Relaxed structures from a DFT study of these cases:
- a (001) superlattice of perovskite SrTiO3 and BaZrO3; 2 and 2 cation planes in turn, stress-free
- perovskite BaZrO3; stress-free

They can include metastable forms, forms that only their symmetry keeps from distorting, and reference structures, such as a clean host or a free molecule. Many lattices were held, and may come from another functional. Learned potentials proposed many of the starting structures, and made any amorphous part.

A crystal, started in the perovskite structure (4 Ba, 24 O, 4 Sr, 4 Ti and 4 Zr atoms), loosely relaxed in PBEsol with the lattice free:
40
Lattice="4.0784 4.0566 -0.0051 4.0803 -4.0585 -0.0028 0.0156 0.0045 -16.0886" pbc="T T T"
Sr 4.028 0.122 -15.868
Sr 8.062 0.073 -15.873
O 6.101 1.862 -15.883
O 2.249 2.103 -15.879
O 4.166 -2.106 -14.07
O 2.152 -0.036 -14.077
Ti 1.919 -1.89 -13.996
Ti 5.991 -1.898 -14.003
O 6.044 -0.035 -13.901
O 4.166 2.136 -13.907
O 2.24 -1.965 -12.092
Sr 3.938 0.025 -12.105
Sr 8.009 0.028 -12.107
O 2.109 1.959 -12.097
O 6.168 0.05 -10.262
O 4.172 2.014 -10.276
Ti 6.003 -2.137 -10.204
O 4.173 -2.004 -10.183
O 2.047 0.044 -10.174
Ti 6.008 1.931 -10.216
Ba 4.067 -0.038 -8.264
O 6.131 2.017 -8.252
Ba 4.056 4.019 -8.27
O 2.118 2.069 -8.244
O 4.096 -2.339 -6.152
Zr 2.054 -2.034 -6.12
O 2.367 -0.006 -6.137
O 5.841 -0.007 -6.078
Zr 2.048 2.016 -6.121
O 4.096 2.313 -6.07
O 2.102 -1.979 -3.983
Ba 0.012 -0.005 -3.997
Ba 4.096 0 -4.004
O 2.003 1.984 -3.983
Zr 2.036 -2.013 -1.865
Zr 6.116 -2.011 -1.869
O 6.536 0.008 -1.914
O 4.087 1.637 -1.909
O 4.087 -1.615 -1.738
O 1.639 0.01 -1.725

A crystal, started in the perovskite structure (BaSrTiZrO6), relaxed in PBEsol with the lattice free:
{"group": "Pc", "cell": {"a": 16.052, "b": 5.749, "c": 5.779, "beta": 90.16}, "sites": [["Ba", "2a", 0.4855, 0.2516, 0.4948], ["Ba", "2a", 0.7503, 0.2507, 0.5033], ["O", "2a", 0.0124, 0.2856, 0.0194], ["O", "2a", 0.1226, 0.0029, 0.2708], ["O", "2a", 0.1372, 0.4809, 0.7478], ["O", "2a", 0.2473, 0.2238, 0.0249], ["O", "2a", 0.3597, 0.4949, 0.7658], ["O", "2a", 0.3675, 0.0096, 0.7587], ["O", "2a", 0.4864, 0.2596, 0.0097], ["O", "2a", 0.6169, 0.0354, 0.2884], ["O", "2a", 0.6221, 0.4663, 0.7199], ["O", "2a", 0.7516, 0.236, 0.0024], ["O", "2a", 0.8795, 0.4513, 0.3], ["O", "2a", 0.8927, 0.0482, 0.7036], ["Sr", "2a", 0.0126, 0.2555, 0.4781], ["Sr", "2a", 0.2467, 0.2463, 0.4704], ["Ti", "2a", 0.1292, 0.2498, 0.9674], ["Ti", "2a", 0.3644, 0.2485, 0.9717], ["Zr", "2a", 0.6186, 0.2492, 0.0022], ["Zr", "2a", 0.8833, 0.2506, 0.9989]]}

A crystal, started in the perovskite structure (BaSrTiZrO6), relaxed in r2SCAN+rVV10 with the lattice free:
{"group": "Pc", "cell": {"a": 16.091, "b": 5.768, "c": 5.797, "beta": 90.16}, "sites": [["Ba", "2a", 0.4858, 0.2511, 0.4949], ["Ba", "2a", 0.7503, 0.2508, 0.5033], ["O", "2a", 0.0126, 0.2812, 0.0183], ["O", "2a", 0.1235, 0.0008, 0.7677], ["O", "2a", 0.1362, 0.4835, 0.7508], ["O", "2a", 0.2472, 0.2277, 0.0238], ["O", "2a", 0.3598, 0.4934, 0.7645], ["O", "2a", 0.3665, 0.0096, 0.7596], ["O", "2a", 0.486, 0.258, 0.0088], ["O", "2a", 0.617, 0.0282, 0.2808], ["O", "2a", 0.6216, 0.4728, 0.7258], ["O", "2a", 0.7516, 0.2378, 0.0023], ["O", "2a", 0.8803, 0.4535, 0.2981], ["O", "2a", 0.8921, 0.0461, 0.706], ["Sr", "2a", 0.0131, 0.2541, 0.48], ["Sr", "2a", 0.2468, 0.2466, 0.4731], ["Ti", "2a", 0.1294, 0.2503, 0.9677], ["Ti", "2a", 0.3642, 0.2488, 0.9713], ["Zr", "2a", 0.6186, 0.2493, 0.0019], ["Zr", "2a", 0.8836, 0.2506, 0.9994]]}

A crystal, started in the perovskite structure (BaSrTiZrO6), relaxed in LDA with the lattice free:
{"group": "Pc", "cell": {"a": 15.956, "b": 5.687, "c": 5.709, "beta": 90.2}, "sites": [["Ba", "2a", 0.4846, 0.2515, 0.496], ["Ba", "2a", 0.7506, 0.2507, 0.5037], ["O", "2a", 0.0127, 0.286, 0.0189], ["O", "2a", 0.1227, 0.002, 0.2661], ["O", "2a", 0.1374, 0.4842, 0.7475], ["O", "2a", 0.2472, 0.2232, 0.0239], ["O", "2a", 0.3593, 0.4964, 0.7638], ["O", "2a", 0.367, 0.0086, 0.757], ["O", "2a", 0.486, 0.2587, 0.0091], ["O", "2a", 0.617, 0.0418, 0.2949], ["O", "2a", 0.6215, 0.4601, 0.7138], ["O", "2a", 0.7516, 0.2372, 0.0025], ["O", "2a", 0.8802, 0.4471, 0.3039], ["O", "2a", 0.8933, 0.0522, 0.6992], ["Sr", "2a", 0.0137, 0.2553, 0.479], ["Sr", "2a", 0.2465, 0.246, 0.473], ["Ti", "2a", 0.1293, 0.2501, 0.9698], ["Ti", "2a", 0.3641, 0.2487, 0.9748], ["Zr", "2a", 0.6183, 0.2492, 0.0025], ["Zr", "2a", 0.8836, 0.2506, 0.999]]}
